Relaxed point defects in CeUSb2 (P-3m1)

Each is one defect in a periodic cell, named by the atoms that it adds and removes. Nearby atoms may have rearranged, and its site needn't be the most stable one. Unless it was free, the lattice is the bulk crystal's, which may come from another functional.

One Ce vacancy (Ce11Sb24U12, net moment 34.6 μB), relaxed in r2SCAN:
47
Lattice="8.9161 0 -7.8384 -4.458 7.7215 -7.8384 4.458 7.7215 7.8384" pbc="T T T"
U 4.458 7.722 -11.903
Sb 4.459 5.177 -9.865
Sb 2.254 8.993 -9.865
Sb 6.661 8.995 -9.865
Ce 6.733 3.806 -7.858
Ce -0.071 7.709 -7.858
Ce 4.458 7.722 -7.875
Ce 6.712 11.649 -7.858
Ce 2.229 3.861 -7.838
Sb 2.249 6.448 -5.855
Sb 6.666 6.445 -5.855
Sb 4.459 10.272 -5.855
Sb 4.465 2.59 -5.836
Sb 8.912 2.661 -5.762
Sb -2.152 6.395 -5.762
Sb 0.011 10.281 -5.836
Sb 8.899 10.293 -5.836
Sb 6.614 14.109 -5.762
U 4.458 0 -3.919
U -2.229 3.861 -3.919
U 2.238 3.877 -3.923
U 6.677 3.877 -3.915
U 0.019 7.722 -3.915
U 4.458 7.722 -3.919
U 8.897 7.721 -3.923
U 2.239 11.566 -3.923
U 6.678 11.566 -3.915
Sb 2.302 1.334 -2.076
Sb 11.068 9.048 -2.076
Sb 0.004 12.782 -2.076
Sb 0.018 5.15 -2.003
Sb 4.457 5.171 -1.984
Sb 8.905 5.162 -2.003
Sb 2.25 8.998 -1.984
Sb 6.667 8.996 -1.984
Sb 4.451 12.853 -2.003
Ce 2.204 3.794 0.02
Ce 6.687 3.861 0
Ce 0 7.722 0
Ce 4.458 7.722 0.037
Ce 8.987 7.734 0.02
Ce 2.183 11.637 0.02
Sb 2.255 6.448 2.027
Sb 6.662 6.45 2.027
Sb 4.457 10.266 2.027
U 2.229 3.861 3.919
U 4.458 7.722 4.065

One U vacancy (Ce12Sb24U11, net moment 9.6 μB), relaxed in r2SCAN:
47
Lattice="8.9161 0 -7.8384 -4.458 7.7215 -7.8384 4.458 7.7215 7.8384" pbc="T T T"
Ce 4.458 7.722 -15.464
U 6.657 3.918 -11.746
U 0.064 7.719 -11.746
U 6.653 11.528 -11.746
Sb 4.449 5.018 -9.793
Sb 2.122 9.081 -9.793
Sb 6.804 9.065 -9.793
Ce 4.458 7.722 -8.051
Ce 2.244 3.845 -7.815
Ce 6.687 3.861 -7.838
Ce 0 7.722 -7.838
Ce 8.922 7.742 -7.815
Ce 2.208 11.578 -7.815
Ce 6.687 11.582 -7.838
Sb 8.926 2.703 -5.884
Sb -2.122 6.362 -5.884
Sb 6.57 14.1 -5.884
Sb 4.474 2.546 -5.82
Sb 2.27 6.451 -5.835
Sb 6.652 6.462 -5.835
Sb -0.033 10.295 -5.82
Sb 4.452 10.251 -5.835
Sb 8.932 10.324 -5.82
U 4.458 7.722 -3.956
U 6.717 3.804 -3.93
U 2.229 3.861 -3.919
U -0.064 7.724 -3.93
U 8.916 7.722 -3.919
U 2.229 11.582 -3.919
U 6.721 11.636 -3.93
Sb 2.188 1.27 -2.004
Sb 8.9 5.119 -2.018
Sb -0.016 5.176 -2.018
Sb 4.466 5.182 -2.045
Sb 2.255 8.984 -2.045
Sb 6.653 8.998 -2.045
Sb 11.18 8.981 -2.004
Sb 0.006 12.913 -2.004
Sb 4.491 12.869 -2.018
Ce 2.214 3.877 -0.023
Ce 4.458 7.722 0
Ce 8.91 7.701 -0.023
Ce 2.25 11.587 -0.023
Sb 2.263 6.445 2.045
Sb 6.661 6.459 2.045
Sb 4.45 10.261 2.045
U 4.458 7.722 3.956

One Sb vacancy (Ce12Sb23U12, net moment 50.9 μB), relaxed in r2SCAN:
47
Lattice="8.9161 0 -7.8384 -4.458 7.7215 -7.8384 4.458 7.7215 7.8384" pbc="T T T"
U 4.423 7.709 -11.701
U 6.676 11.601 -11.695
Sb 4.41 5.163 -9.843
Sb 2.198 9.01 -9.826
Sb 6.651 9.013 -9.823
Ce 6.581 3.907 -7.895
Ce 8.875 15.377 -7.882
Ce -0.041 7.725 -7.815
Ce 4.43 7.715 -7.806
Ce 8.892 7.707 -7.818
Ce 2.206 11.577 -7.8
Ce 6.665 11.572 -7.799
Sb 4.483 2.572 -5.817
Sb 2.198 6.434 -5.806
Sb 6.688 6.386 -5.81
Sb -2.29 6.471 -5.81
Sb -0.073 10.299 -5.803
Sb 4.437 10.281 -5.809
Sb 8.9 10.276 -5.804
Sb 6.69 14.182 -5.804
U 4.435 0.006 -3.899
U 2.203 3.858 -3.915
U 6.646 3.866 -3.871
U -0.044 7.725 -3.897
U 4.428 7.72 -3.903
U 8.893 7.706 -3.898
U 2.207 11.568 -3.9
U 6.643 11.566 -3.906
U 11.122 11.583 -3.917
Sb 2.18 1.295 -1.983
Sb -0.031 5.138 -1.988
Sb 4.443 5.137 -1.999
Sb 8.88 5.14 -1.986
Sb 2.193 9.001 -1.991
Sb 6.654 9.005 -1.992
Sb 11.114 9.024 -1.989
Sb -0.04 12.868 -1.991
Sb 4.414 12.879 -1.992
Ce 2.257 3.895 -0.043
Ce 4.437 7.725 0.024
Ce 8.895 7.723 0.02
Ce 2.203 11.574 0.024
Ce 6.646 11.582 0.018
Sb 2.196 6.388 2.025
Sb 6.676 6.426 2.034
Sb 4.438 10.289 2.021
U 4.434 7.726 3.923
